Relaxed structures from a DFT study of one Ag atom on free-standing monolayer 1H-MoS2 with two S vacancies, one in each face and as close as they can be, at 4% biaxial tension

They can include metastable forms and reference structures, such as a clean host or a free molecule. Learned potentials proposed many of the starting structures, and made any amorphous part.

A slab (AgMo27S52, net moment 1 μB), relaxed in r2SCAN+rVV10:
80
Lattice="14.8468 8.5718 0 -14.8468 8.5718 0 0 0 17" pbc="T T F"
S -1.632 2.845 6.687
S 1.606 2.793 6.701
S -4.946 2.884 6.696
S 4.933 2.872 6.698
S -9.919 5.749 6.701
S -6.607 5.745 6.693
S -3.302 5.737 6.691
S -0.001 5.715 6.7
S 3.29 5.713 6.695
S 6.601 5.735 6.694
S 9.917 5.749 6.697
S -11.645 8.6 6.7
S -8.275 8.6 6.695
S -4.954 8.604 6.693
S -1.65 8.593 6.694
S 1.651 8.585 6.693
S 4.953 8.587 6.693
S 8.268 8.599 6.695
S 11.626 8.614 6.71
S -6.6 11.457 6.694
S -3.285 11.47 6.695
S 0.004 11.455 6.697
S 3.296 11.452 6.691
S 6.595 11.454 6.693
S 1.628 14.346 6.687
S -1.592 14.372 6.712
Mo 1.57 0.926 8.232
Mo -1.596 1.016 8.219
Mo -6.602 3.838 8.21
Mo -3.299 3.836 8.212
Mo -0.005 3.794 8.217
Mo 3.285 3.805 8.218
Mo 6.593 3.83 8.212
Mo -11.583 6.706 8.219
Mo -8.262 6.696 8.211
Mo -4.953 6.695 8.209
Mo -1.653 6.684 8.21
Mo 1.647 6.677 8.211
Mo 4.945 6.678 8.21
Mo 8.259 6.692 8.21
Mo 11.577 6.709 8.213
Mo -9.93 9.549 8.218
Mo 0.002 9.544 8.21
Mo 3.3 9.543 8.209
Mo 6.605 9.545 8.209
Mo -6.611 9.551 8.21
Mo -3.298 9.556 8.209
Mo 9.918 9.558 8.214
Mo -4.942 12.415 8.21
Mo -1.63 12.419 8.215
Mo 1.652 12.406 8.212
Mo 4.941 12.406 8.211
Mo 0.066 15.294 8.22
S 1.617 2.812 9.738
S -4.95 2.888 9.725
S -1.645 2.856 9.742
S 4.94 2.876 9.73
S -9.913 5.745 9.726
S -6.606 5.745 9.726
S -3.304 5.74 9.728
S -0.002 5.721 9.725
S 3.293 5.72 9.728
S 6.601 5.737 9.726
S 9.914 5.748 9.725
S -11.622 8.601 9.739
S -8.268 8.6 9.728
S -4.954 8.603 9.725
S -1.651 8.593 9.726
S 1.651 8.586 9.726
S 4.953 8.588 9.725
S 8.263 8.598 9.726
S 11.616 8.615 9.721
S 0.005 11.45 9.726
S 3.298 11.448 9.728
S -6.598 11.456 9.726
S -3.289 11.466 9.727
S 6.595 11.453 9.726
S 1.631 14.328 9.744
S -1.597 14.363 9.72
Ag 14.811 8.578 10.313

A slab (AgMo27S52, net moment 1 μB), relaxed in r2SCAN+rVV10:
80
Lattice="14.8468 8.5718 0 -14.8468 8.5718 0 0 0 17" pbc="T T F"
S -3.258 5.932 6.919
S 8.079 8.426 6.919
S -4.741 2.736 7.045
S 1.673 2.815 6.985
S -1.626 3.061 6.968
S 6.543 5.632 6.974
S -9.857 5.69 6.983
S -6.542 5.662 6.987
S 3.297 5.696 6.982
S 0.045 5.784 6.99
S 11.382 8.449 6.967
S -11.525 8.542 6.956
S -8.218 8.526 6.974
S 4.919 8.543 6.982
S -4.94 8.611 6.982
S 1.672 8.6 6.974
S -1.607 8.659 6.974
S -9.903 11.378 6.985
S -6.612 11.394 6.974
S -3.286 11.439 6.981
S 3.353 11.424 6.974
S 6.672 11.404 6.987
S 0.041 11.457 6.984
S -4.987 14.212 6.99
S -1.602 14.286 6.984
S 1.685 14.281 6.956
Mo -2.872 1.657 8.502
Mo -6.505 3.755 8.497
Mo 3.309 3.787 8.502
Mo 0.086 3.879 8.498
Mo -3.189 4.179 8.501
Mo -8.2 6.63 8.496
Mo 4.929 6.626 8.501
Mo 8.162 6.575 8.501
Mo -11.526 6.654 8.492
Mo -4.922 6.717 8.499
Mo 1.679 6.707 8.502
Mo -1.614 6.786 8.501
Mo 9.632 9.243 8.501
Mo -13.057 9.509 8.505
Mo -9.868 9.465 8.492
Mo -6.6 9.512 8.499
Mo 3.308 9.53 8.499
Mo 6.567 9.474 8.499
Mo -3.275 9.561 8.501
Mo 0.041 9.569 8.499
Mo -8.267 12.322 8.499
Mo -4.97 12.334 8.502
Mo -1.626 12.383 8.501
Mo 1.715 12.384 8.492
Mo 5.004 12.356 8.496
Mo -3.317 15.128 8.498
Mo 0.082 15.124 8.504
Ag -0.631 0.364 9.592
S -4.74 2.736 9.949
S 1.67 2.821 10.026
S 6.544 5.631 10.027
S -9.861 5.692 10.005
S -6.544 5.662 10.008
S 3.296 5.697 10.023
S 0.044 5.782 10.013
S -11.525 8.542 10.03
S -8.223 8.526 10.019
S 4.918 8.545 10.018
S -4.942 8.61 10.018
S 1.672 8.602 10.026
S -1.606 8.659 10.027
S -9.901 11.374 10.014
S -6.614 11.392 10.026
S -3.286 11.439 10.023
S 3.351 11.429 10.019
S 6.67 11.407 10.008
S 0.045 11.458 10.013
S -4.986 14.213 10.014
S -1.609 14.285 10.026
S 1.685 14.28 10.03
S -1.63 3.065 10.059
S -3.259 5.936 10.081
S 8.076 8.425 10.081
S 11.375 8.45 10.058
